Relaxed structures: amorphous Si53B27Ti20 oxide

A learned potential made each cell by melting and quenching, and DFT then relaxed it at 0 K.

A cell of the glass, with its volume free (B10O67Si19Ti7), relaxed in r2SCAN+rVV10:
103
Lattice="11.1068 0 0 0 11.1068 0 0 0 11.1068" pbc="T T T"
Ti 6.214 2.839 0.034
Si 4.644 7.021 0.048
O 4.913 10.455 0.382
O 7.764 2.149 0.546
O 9.337 3.961 0.49
O 6.104 7.479 0.561
O 8.207 6.018 0.691
O 0.149 6.885 0.835
B 4.355 9.306 0.827
Ti 9.08 10.213 0.816
B 9.13 2.516 0.911
O 8.4 8.587 0.966
O 4.031 5.967 1.095
B 8.82 4.963 1.269
Si 7.491 7.324 1.341
O 10.729 9.994 1.456
O 5.426 3.453 1.554
O 3.729 1.905 2.083
O 1.438 0.635 2.177
B 4.257 3.159 2.179
O 4.367 8.937 2.17
O 8.338 11.083 2.24
O 9.41 2.325 2.294
O 8.808 4.88 2.637
Ti 0.63 6.714 2.6
O 1.763 9.088 2.578
Si 0.705 10.344 2.567
Si 3.773 5.71 2.684
O 3.563 4.117 2.87
O 7.28 7.227 2.934
Si 2.724 1.11 3.045
O 0.022 5.079 3.041
O 2.385 6.468 3.04
Si 8.65 1.242 3.211
Si 3.251 9.287 3.28
B 9.865 4.788 3.489
O 4.989 6.174 3.646
O 3.429 10.856 3.582
O 10.613 7.678 3.694
O 7.281 1.739 3.941
O 0.252 10.505 4.121
Si 6.408 6.72 4.192
O 2.331 1.881 4.415
O 9.628 0.965 4.484
O 3.311 8.486 4.671
O 6.272 10.527 4.696
O 4.867 1.801 4.846
O 9.64 4.561 4.822
B 10.79 0.399 4.881
Si 6.275 1.035 4.984
O 7.203 5.59 5.046
B 10.574 8.087 5.004
O 6.166 7.937 5.223
O 9.397 8.638 5.494
Si 3.431 1.872 5.619
Si 8.462 4.98 5.838
O 0.574 7.902 5.788
Si 6.273 9.395 5.863
O 0.284 0.758 6.062
Ti 2.346 7.915 6.109
O 3.305 3.272 6.396
O 3.308 0.604 6.621
O 6.625 1.089 6.58
O 2.925 6.27 6.61
O 7.997 3.671 6.72
B 8.941 8.995 6.737
O 7.63 9.495 6.819
O 9.106 6.023 6.943
O 5.077 9.706 6.891
O 2.589 9.219 7.328
O 9.233 0.38 7.382
Ti 3.578 4.76 7.358
Si 3.71 10.382 7.461
Si 10.78 0.833 7.558
O 5.369 4.94 7.673
O 9.667 8.838 7.881
Ti 7.543 0.52 7.999
B 8.249 3.33 8.009
O 10.865 2.259 8.323
O 0.317 10.776 8.489
Si 8.893 5.894 8.555
O 7.862 2.228 8.672
O 9.021 4.233 8.806
O 7.366 6.338 8.833
O 2.711 4.446 8.909
O 3.921 10.785 9.009
Si 5.986 5.494 9.066
Si 10.42 9.65 9.097
O 6.54 10.852 9.34
O 9.988 6.47 9.548
B 1.67 4.94 9.627
O 1.501 6.298 9.742
O 4.809 6.426 9.673
Ti 10.401 3.099 9.899
O 0.242 8.614 9.916
Si 5.106 0.079 10.034
O 6.352 4.301 10.072
O 9.314 10.338 10.072
O 0.752 4.1 10.213
Si 0.19 7.066 10.334
O 5.092 1.666 10.351
O 10.084 1.832 11.096
O 3.801 8.401 11.053

A cell of the glass, with its volume free (B10O67Si19Ti7), relaxed in r2SCAN+rVV10:
103
Lattice="11.2432 0 0 0 11.2432 0 0 0 11.2432" pbc="T T T"
Ti 8.886 1.37 0.011
O 5.346 1.386 0.375
B 8.153 6.463 0.362
O 7.019 7.2 0.501
O 6.142 9.589 0.517
O 6.253 4.329 0.74
Si 0.772 9.508 0.835
Ti 2.738 6.718 0.853
O 4.434 7.413 0.872
O 1.805 8.291 1.05
O 10.517 8.915 1.104
Si 5.87 8.108 1.159
O 8.497 5.565 1.338
O 10.132 1.451 1.36
B 5.481 1.054 1.707
O 0.776 10.796 1.849
Si 7.289 4.66 1.95
O 2.305 5.558 2.129
O 6.68 0.771 2.319
Si 10.786 0.471 2.442
O 4.331 1.096 2.438
O 7.996 3.394 2.646
Si 9.946 9.074 2.638
O 8.616 8.191 2.71
O 6.035 8.235 2.802
O 1.801 2.956 2.909
O 9.552 10.68 2.864
O 3.98 10.055 3.013
B 3.641 0.128 3.101
O 6.442 5.426 3.091
Si 2.113 4.494 3.327
Si 7.37 8.31 3.747
O 0.108 1.166 3.775
O 11.017 8.729 3.786
Ti 7.476 0.372 3.908
O 2.604 0.532 3.876
Si 1.593 1.77 4.011
O 10.214 3.788 4.026
Si 8.674 3.303 4.118
O 3.508 4.443 4.147
O 3.676 7.002 4.211
O 0.933 5.072 4.274
Ti 3.907 8.792 4.365
O 8.551 1.733 4.497
O 7.515 9.765 4.457
Si 6.847 5.581 4.664
B 11.006 4.606 4.794
O 7.472 7.083 4.802
O 6.192 0.539 5.145
O 7.854 4.372 5.063
Si 3.944 5.68 5.095
O 2.415 9.257 5.228
Ti 0.646 9.002 5.402
O 1.811 2.373 5.5
O 5.499 5.506 5.527
O 5.238 8.933 5.546
O 10.606 4.953 6.03
Ti 6.212 10.298 6.25
B 2.845 2.105 6.373
O 0.447 7.526 6.375
O 3.117 5.613 6.497
O 0.108 10.27 6.586
O 3.755 3.066 6.72
O 2.973 0.853 6.894
O 7.74 10.008 7.18
Si 3.552 4.447 7.547
Si 10.621 4.892 7.627
O 5.079 10.702 7.612
B 0.493 7.37 7.756
O 11.033 3.388 8.039
Si 3.816 0.272 8.146
O 9.119 5.179 8.163
O 8.763 7.801 8.171
O 4.861 4.942 8.299
O 0.29 6.098 8.257
Ti 0.247 10.295 8.389
O 0.703 8.466 8.538
Si 8.409 9.355 8.493
O 2.428 4.12 8.636
O 0.692 0.912 8.74
O 6.8 6.115 8.821
B 6.043 4.987 8.929
Si 8.394 6.407 8.904
O 9.762 10.169 8.885
O 2.764 10.551 8.999
O 4.31 1.417 9.186
Si 0.014 2.302 9.225
O 6.454 3.89 9.645
O 7.329 9.338 9.713
O 9.827 1.833 9.823
Si 2.226 4.011 10.235
B 2.269 10.855 10.252
O 0.864 3.127 10.379
O 8.872 6.491 10.453
O 1.105 10.163 10.599
Si 3.984 1.634 10.759
O 2.312 5.55 10.77
B 6.788 3.623 10.922
B 7.153 10 10.894
O 3.408 3.131 10.961
O 2.858 0.48 11.116
O 7.724 2.698 11.228
O 7.979 11.04 11.207

A cell of the glass, with its volume free (B10O67Si19Ti7), relaxed in r2SCAN+rVV10:
103
Lattice="11.5927 0 0 0 11.5927 0 0 0 11.5927" pbc="T T T"
O 1.209 2.734 0.288
O 4.093 7.916 0.491
O 10.193 2.504 0.746
O 0.045 5.338 0.764
O 0.952 10.058 0.818
Si 8.894 1.553 0.964
O 6.621 8.319 1.327
O 8.998 8.497 1.262
Si 0.087 2.528 1.419
O 9.41 0.262 1.826
O 7.777 2.363 1.844
B 7.803 8.792 1.833
O 6.221 0.144 2.05
B 0.473 5.01 1.99
B 0.511 9.508 1.972
Ti 4.996 7.993 2.093
O 0.269 1.131 2.218
O 0.835 8.22 2.278
O 0.251 3.762 2.494
B 1.669 7.25 2.618
O 1.214 5.915 2.718
Si 10.728 0.108 2.776
O 11.294 10.192 2.836
O 7.749 9.657 2.91
Ti 6.6 1.653 3.007
O 5.584 6.539 3.031
O 5.089 2.567 3.113
O 2.95 7.317 3.107
O 5.09 9.531 3.147
Si 6.375 10.504 3.106
O 3.349 4.153 3.156
B 3.768 2.879 3.393
O 2.934 1.947 3.91
Ti 2.889 5.607 4.116
O 10.321 0.602 4.271
O 6.693 11.537 4.385
O 7.604 2.563 4.58
Si 5.793 6.202 4.6
O 6.724 4.86 4.728
B 10.952 1.461 5.147
O 4.331 5.825 5.177
O 0.684 1.588 5.255
B 7.302 3.814 5.275
O 1.597 5.294 5.306
O 6.454 7.463 5.331
Si 2.303 1.57 5.36
O 11.25 6.577 5.731
O 2.833 0.141 5.808
O 10.095 2.243 5.91
Si 8.5 2.163 6.007
B 0.466 5.502 6.028
Si 6.805 11.31 6.056
O 8.873 7.723 6.153
O 7.326 9.808 6.262
O 2.789 2.717 6.398
Si 7.355 8.2 6.448
O 7.981 0.759 6.544
O 7.858 3.607 6.524
O 5.42 0.177 6.633
Si 10.308 7.402 6.794
O 0.151 4.592 7.025
O 4.756 9.321 7.154
Ti 3.787 10.903 7.168
O 11.03 8.753 7.296
O 2.227 9.794 7.408
O 4.136 7.107 7.71
Si 3.013 3.178 7.925
O 6.879 7.729 7.917
O 2.994 4.769 7.971
O 10.117 6.378 8.05
O 1.561 6.991 8.088
B 4.412 8.406 8.085
Ti 1.068 8.763 8.163
Si 10.839 4.941 8.314
O 4.458 2.662 8.488
Si 2.962 6.273 8.472
O 9.646 3.87 8.63
O 3.892 0.116 8.802
O 1.85 2.57 8.905
O 7.618 5.536 9.144
Si 7.144 7.06 9.369
O 4.272 8.747 9.438
Si 4.624 1.385 9.495
Si 8.522 4.344 9.726
O 0.076 5.073 9.718
O 6.172 1.185 9.924
O 1.082 9.28 9.895
O 7.567 3.106 10.088
O 3.261 6.4 10.077
O 8.218 8.061 10.061
O 5.856 6.946 10.331
B 7.296 1.8 10.389
O 0.888 0.261 10.508
Ti 1.901 1.757 10.52
Si 4.355 7.526 10.536
O 3.683 1.647 10.82
O 10.41 10.15 10.858
Si 0.44 10.352 10.897
O 9.366 4.977 10.986
Si 10.856 5.648 11.005
O 10.767 7.263 10.952
Ti 9.556 8.557 11.132
O 8.172 1.095 11.186

A cell of the glass, with its volume free (B8O64Si19Ti7), relaxed in r2SCAN+rVV10:
98
Lattice="10.8425 0 0 0 10.8425 0 0 0 10.8425" pbc="T T T"
Ti 6.582 5.617 0.105
O 0.686 2.075 0.303
O 3.086 5.4 0.294
O 5.757 4.054 0.448
Si 2.144 9.193 0.581
B 2.023 2.06 0.73
O 9.616 9.606 0.836
O 3.429 10.106 0.888
O 10.01 6.747 1.018
Ti 5.173 10.525 0.956
Ti 8.758 8.064 1.284
O 10.564 4.417 1.382
O 7.31 6.553 1.678
B 10.157 5.67 1.829
Si 3.444 5.461 1.877
O 4.718 1.479 1.961
O 4.881 6.22 1.986
O 1.467 8.726 1.989
O 1.924 1.999 2.141
Ti 10.829 2.85 2.238
O 5.666 9.707 2.549
O 9.217 2.118 2.578
O 3.617 4.055 2.635
O 2.274 6.296 2.642
Si 6.233 6.331 2.892
Ti 3.643 2.274 3.023
O 8.616 8.648 3.072
O 9.853 5.816 3.157
Si 2.11 7.831 3.163
B 8.128 1.64 3.307
O 7.879 0.312 3.359
O 3.568 8.398 3.485
O 6.635 4.964 3.603
O 0.264 3.616 3.848
Si 5.083 8.848 3.785
O 6.025 7.52 3.942
O 7.274 2.473 3.982
Si 8.522 9.872 4.121
Si 10.182 4.847 4.417
O 1.193 7.878 4.496
O 3.918 1.573 4.668
Si 7.281 3.935 4.661
O 9.955 10.485 4.687
O 8.803 4.31 5.039
O 4.977 9.573 5.224
O 7.605 9.46 5.431
O 0.072 5.729 5.517
Si 1.144 6.883 5.779
O 0.825 1.464 5.882
Si 10.434 0.417 6.032
O 6.369 4.04 5.986
O 2.589 6.229 6.038
Si 4.016 1.297 6.261
B 4.101 9.479 6.282
O 9.229 1.356 6.63
O 5.035 5.91 6.567
O 3.503 10.642 6.685
O 5.514 1.463 6.835
B 6.119 5.132 6.799
O 3.842 8.316 6.936
O 3.043 2.383 6.962
Si 7.704 9.187 7.046
Si 1.453 2.336 7.127
Si 3.741 6.706 7.081
O 9.03 8.258 7.125
O 0.051 10.143 7.097
O 0.864 3.838 7.248
O 0.728 7.621 7.158
B 8.173 1.079 7.459
Si 10.481 8.692 7.665
O 6.94 5.44 7.814
O 7.864 10.628 7.768
B 6.067 2.142 7.897
O 7.439 2.1 7.995
O 9.298 5.52 7.963
O 6.6 8.473 8.028
O 1.102 1.589 8.534
B 8.076 5.341 8.539
Ti 10.787 4.71 8.553
O 3.356 6.318 8.597
O 5.302 2.833 8.795
O 10.398 8.796 9.264
O 10.089 3.268 9.401
O 1.024 5.742 9.579
Si 10.83 1.87 9.658
Si 6.46 8.245 9.665
O 9.865 0.585 9.782
O 7.96 5.149 9.896
O 5.688 6.809 9.94
Si 2.477 6.359 9.954
Si 10.405 9.992 10.345
O 2.434 7.882 10.519
O 7.869 8.068 10.457
O 5.64 9.379 10.45
Ti 4.977 2.537 10.577
O 5.922 1.071 10.728
O 1.128 10.212 10.701
O 3.084 2.27 10.812

A cell of the glass, with its volume free (B10O65Si18Ti7), relaxed in r2SCAN+rVV10:
100
Lattice="11.3192 0 0 0 11.3192 0 0 0 11.3192" pbc="T T T"
O 6.503 10.584 0.179
Ti 10.47 10.064 0.503
O 3.702 5.511 0.745
O 10.057 6.245 0.747
O 0.03 8.507 0.752
Si 8.522 5.787 1.032
O 4.345 1.461 1.146
Ti 2.064 4.403 1.117
O 7.428 7.005 1.06
Ti 3.321 7.068 1.261
O 1.406 6.323 1.469
Si 11.243 7.065 1.496
O 0.437 3.66 1.73
Si 6.591 10.652 1.793
O 4.92 7.675 1.989
O 9.98 10.701 2.129
O 7.615 0.502 2.235
Si 6.517 7.7 2.233
B 4.324 0.724 2.286
O 9.786 2.008 2.384
O 7.048 9.224 2.383
O 8.512 5.153 2.544
O 5.152 10.979 2.45
O 2.963 3.806 2.622
O 0.91 1.165 2.747
Si 11.281 2.519 2.728
Si 9.123 0.588 2.814
O 10.841 7.302 3.042
O 3.462 0.998 3.3
B 3.737 4.245 3.638
O 6.875 6.923 3.617
Si 2.008 0.555 3.735
O 4.94 3.65 3.898
Si 7.929 5.741 3.941
O 1.854 10.285 3.963
O 0.031 2.967 4.311
O 9.074 0.523 4.44
O 3.308 5.31 4.449
O 7.253 4.603 4.818
Ti 11.266 7.16 4.805
O 9.127 6.352 4.896
O 1.412 8.211 4.938
Si 6.003 3.637 5.125
B 1.765 9.494 5.094
O 6.661 2.156 5.205
O 1.801 1.175 5.292
O 0.773 5.643 5.286
Si 0.898 2.575 5.594
Ti 7.786 0.861 5.698
Si 2.276 5.162 5.693
O 6.722 10.72 5.712
O 4.368 11.158 5.78
O 2.111 3.559 5.94
B 9.074 7.181 6.041
O 10.227 7.875 6.189
B 5.488 10.408 6.159
O 2.012 9.998 6.364
O 5.306 4.116 6.501
Ti 2.924 0.156 6.765
O 7.977 7.265 6.819
O 11.315 2.218 6.858
O 2.789 5.842 7.036
O 5.292 9.367 7.014
O 8.448 1.221 7.334
O 5.524 1.835 8.032
B 7.487 6.846 8.025
Ti 5.004 3.601 8.232
O 3.81 0.218 8.342
B 2.546 6.255 8.333
Si 0.287 2.177 8.468
O 6.343 7.419 8.505
O 2.682 7.599 8.523
Si 5.804 8.942 8.492
O 1.312 0.893 8.686
O 3.325 3.426 8.705
O 8.119 5.868 8.729
Si 8.657 1.784 8.842
B 4.715 1.114 8.863
O 0.923 3.545 8.927
O 8.144 3.297 8.963
O 6.992 9.924 8.99
O 10.233 1.796 9.19
O 2.255 5.46 9.376
B 2.185 4.011 9.467
O 5.953 4.544 9.478
O 4.578 9.089 9.517
O 1.98 9.843 9.487
Si 7.562 4.636 9.643
Si 3.034 8.64 9.683
O 7.932 0.845 9.932
Si 1.587 11.294 10.039
O 4.82 1.362 10.198
Si 7.605 10.632 10.309
O 8.96 9.893 10.832
O 2.274 3.589 10.891
O 0.239 11.194 10.932
O 2.718 0.555 11.029
B 3.939 1.131 11.21
O 8.074 4.774 11.175
O 2.921 8.128 11.205

A cell of the glass, with its volume free (B10O67Si19Ti7), relaxed in r2SCAN+rVV10:
103
Lattice="11.467 0 0 0 11.467 0 0 0 11.467" pbc="T T T"
O 7.123 2.657 0.11
Si 5.906 5.647 0.101
O 3.96 2.92 0.167
B 10.487 5.921 0.31
O 10.837 4.561 0.556
O 10.393 1.956 0.722
Si 4.008 1.408 0.771
O 5.474 1.079 1.358
O 10.784 6.645 1.395
Si 0.378 10.056 1.382
Si 6.868 1.847 1.483
O 10.263 10.465 1.573
O 7.994 0.717 1.693
O 5.966 5.237 1.658
O 7.339 8.829 1.71
O 1.214 11.365 1.776
Ti 9.766 0.701 1.867
O 3.018 1.543 2.025
O 1.787 4.586 1.999
O 0.71 8.815 2.344
Ti 0.191 5.324 2.485
O 6.871 2.932 2.681
Si 5.952 4.247 2.941
O 1.019 2.166 3.034
B 7.548 8.426 2.986
Si 2.028 0.571 3.112
Ti 2.656 3.39 3.079
O 4.426 3.807 3.19
O 7.878 7.12 3.327
O 10.689 4.055 3.418
O 3.123 10.764 3.436
O 10.05 1.39 3.542
O 0.535 6.562 3.739
Si 0.854 8.133 3.785
Si 11.142 2.58 3.871
O 7.354 9.315 4.045
O 6.617 4.984 4.221
O 2.374 8.32 4.271
O 0.895 11.417 4.275
O 2.877 1.599 4.418
O 2.076 4.272 4.573
O 4.832 9.22 4.629
Si 3.281 9.628 4.555
Si 7.376 6.322 4.679
O 11.272 8.82 4.833
O 5.048 0.992 5.227
Si 6.269 8.91 5.217
B 3.713 1.257 5.406
O 11.38 2.289 5.465
O 6.365 7.315 5.474
B 10.194 9.211 5.501
O 9.78 10.569 5.485
Ti 11.315 0.427 5.558
O 8.569 5.996 5.736
B 2.182 4.332 5.912
O 7.313 0.846 5.99
B 6.022 1.326 6.129
O 2.91 10.012 6.101
O 9.404 8.432 6.297
Ti 8.165 10.842 6.538
O 3.032 3.448 6.553
O 1.453 5.22 6.637
O 6.743 9.717 6.555
O 3.162 1.139 6.742
Si 9.4 6.861 6.825
O 10.905 6.32 6.893
O 0.703 11.4 7.007
B 0.188 5.207 7.122
O 5.692 2.15 7.152
B 2.58 2.33 7.168
Ti 2.377 10.714 7.632
O 11.153 4.149 7.839
O 1.608 2.254 8.098
O 9.021 11.224 8.076
O 10.432 1.655 8.245
O 8.787 6.919 8.32
Si 0.135 2.759 8.537
B 10.136 0.371 8.643
Si 5.741 2.31 8.744
O 3.888 10.761 8.707
O 1.414 9.647 8.777
O 7.033 3.222 9.053
O 4.414 3.082 9.293
O 10.573 8.558 9.368
O 5.825 0.873 9.486
O 10.866 11.192 9.592
Si 9.373 7.537 9.713
Si 0.144 9.738 9.768
Si 4.778 11.173 9.983
O 0.315 2.953 10.138
O 9.274 3.457 10.293
Si 7.7 3.651 10.45
O 8.184 8.332 10.469
B 4.328 3.65 10.551
O 9.973 6.306 10.59
O 4.696 4.951 10.743
O 5.7 10.021 10.669
O 7.305 5.166 10.868
O 3.729 0.308 11.095
Si 10.587 3.187 11.183
O 0.601 9.611 11.309
O 5.752 7.245 11.435
Ti 6.739 8.737 11.455
